Relaxed structures from a DFT study of the gas-phase ligand exchange NbCl5 + BH3 → NbHCl4 + BH2Cl

They can include metastable forms and fragments. Learned potentials proposed many of the starting structures.

An intermediate (1 B, 5 Cl, 3 H and 1 Nb atoms, singlet), relaxed in ωB97X-D3(BJ):
10
pbc="F F F"
Nb -0.43 0.46 0.887
Cl 1.532 1.63 0.79
Cl -2.202 -0.849 0.273
Cl 0.962 -1.535 0.399
Cl -0.42 -0.011 3.085
Cl -1.635 2.34 0.575
B 0.646 -0.698 -1.31
H -0.08 0.328 -1.014
H 1.677 -0.256 -1.719
H -0.053 -1.41 -1.966
